Relaxed surfaces of BaCuAgBiSb (P4/nmm)

Miller indices refer to the conventional cell with roughly a = 4.8 Å, c = 11.5 Å. A slab's termination, or an adsorbate's site, needn't be the most stable one. Unless it was free, the lattice is the bulk crystal's, which may come from another functional.

A (112) slab (6 Ag, 6 Ba, 6 Bi, 6 Cu and 6 Sb atoms), relaxed in RPBE with the first 10 atoms held:
30
Lattice="6.8732 0 0 0 13.7937 0 0 0 23.422" pbc="T T F"
Sb 3.437 10.658 10.88
Ag 3.437 4.239 11.154
Ba 0 11.782 11.525
Bi 1.718 1.76 11.711
Bi 5.155 1.76 11.711
Cu 1.718 8.656 11.711
Cu 5.155 8.656 11.711
Ba 0 5.531 11.897
Ag 3.437 13.074 12.268
Sb 3.437 6.655 12.542
Sb 0 12.162 7.832
Ag 0 5.609 8.475
Ba 3.437 13.373 8.538
Bi 1.835 3.316 8.675
Bi 5.038 3.316 8.675
Ba 3.437 7.207 9.047
Ag 0 0.866 9.084
Cu 1.422 10.373 9.136
Cu 5.451 10.373 9.136
Sb 0 8.166 9.539
Sb 0 9.147 13.883
Ag 0 2.653 14.338
Cu 1.422 6.94 14.286
Cu 5.451 6.94 14.286
Ba 3.437 10.106 14.375
Bi 1.835 0.203 14.747
Bi 5.038 0.203 14.747
Ba 3.437 3.939 14.884
Ag 0 11.704 14.947
Sb 0 5.151 15.59

A (112) slab with S added as an adsorbate (6 Ag, 6 Ba, 6 Bi, 6 Cu, 1 S and 6 Sb atoms), relaxed in RPBE with the first 17 atoms held:
31
Lattice="6.8732 0 0 0 13.7937 0 0 0 23.422" pbc="T T F"
Sb 0 12.162 6.582
Ag 0 5.609 7.225
Ba 3.437 13.373 7.288
Bi 1.835 3.316 7.425
Bi 5.038 3.316 7.425
Ag 0 0.866 7.834
Ba 3.437 7.207 7.797
Cu 1.422 10.373 7.886
Cu 5.451 10.373 7.886
Sb 0 8.166 8.289
Sb 3.437 10.658 9.63
Ag 3.437 4.239 9.904
Ba 0 11.782 10.275
Bi 1.718 1.76 10.461
Bi 5.155 1.76 10.461
Cu 1.718 8.656 10.461
Cu 5.155 8.656 10.461
Ba 0 5.466 10.69
Ag 3.437 13.097 11.046
Sb 3.437 6.675 11.22
Sb 0 9.076 12.558
Ag 0 2.662 13.012
Ba 3.437 10.072 13.319
Cu 1.621 7.106 13.388
Cu 5.252 7.106 13.388
Bi 1.828 0.232 13.473
Bi 5.045 0.232 13.473
Ag 0 11.678 13.624
Ba 3.437 4.398 14.165
Sb 0 5.155 14.187
S 3.437 7.454 14.793

A (112) slab with S added as an adsorbate (6 Ag, 6 Ba, 6 Bi, 6 Cu, 1 S and 6 Sb atoms), relaxed in RPBE with the first 17 atoms held:
31
Lattice="6.8732 0 0 0 13.7937 0 0 0 23.422" pbc="T T F"
Sb 0 12.162 6.582
Ag 0 5.609 7.225
Ba 3.437 13.373 7.288
Bi 1.835 3.316 7.425
Bi 5.038 3.316 7.425
Ag 0 0.866 7.834
Ba 3.437 7.207 7.797
Cu 1.422 10.373 7.886
Cu 5.451 10.373 7.886
Sb 0 8.166 8.289
Sb 3.437 10.658 9.63
Ag 3.437 4.239 9.904
Ba 0 11.782 10.275
Bi 1.718 1.76 10.461
Bi 5.155 1.76 10.461
Cu 1.718 8.656 10.461
Cu 5.155 8.656 10.461
Ba 0.021 5.288 10.523
Ag 3.428 13.088 11.073
Sb 3.381 6.659 11.307
Sb 0.012 9.157 12.555
Cu 5.514 6.95 12.83
Ag 0.019 2.572 13.08
Cu 1.428 7.024 13.197
Ba 3.419 10.033 13.173
Bi 1.806 0.154 13.515
Bi 5.013 0.191 13.522
Ba 3.28 3.92 13.697
Ag 6.803 11.674 13.71
Sb 6.529 5.055 14.312
S 1.764 6.041 15.234
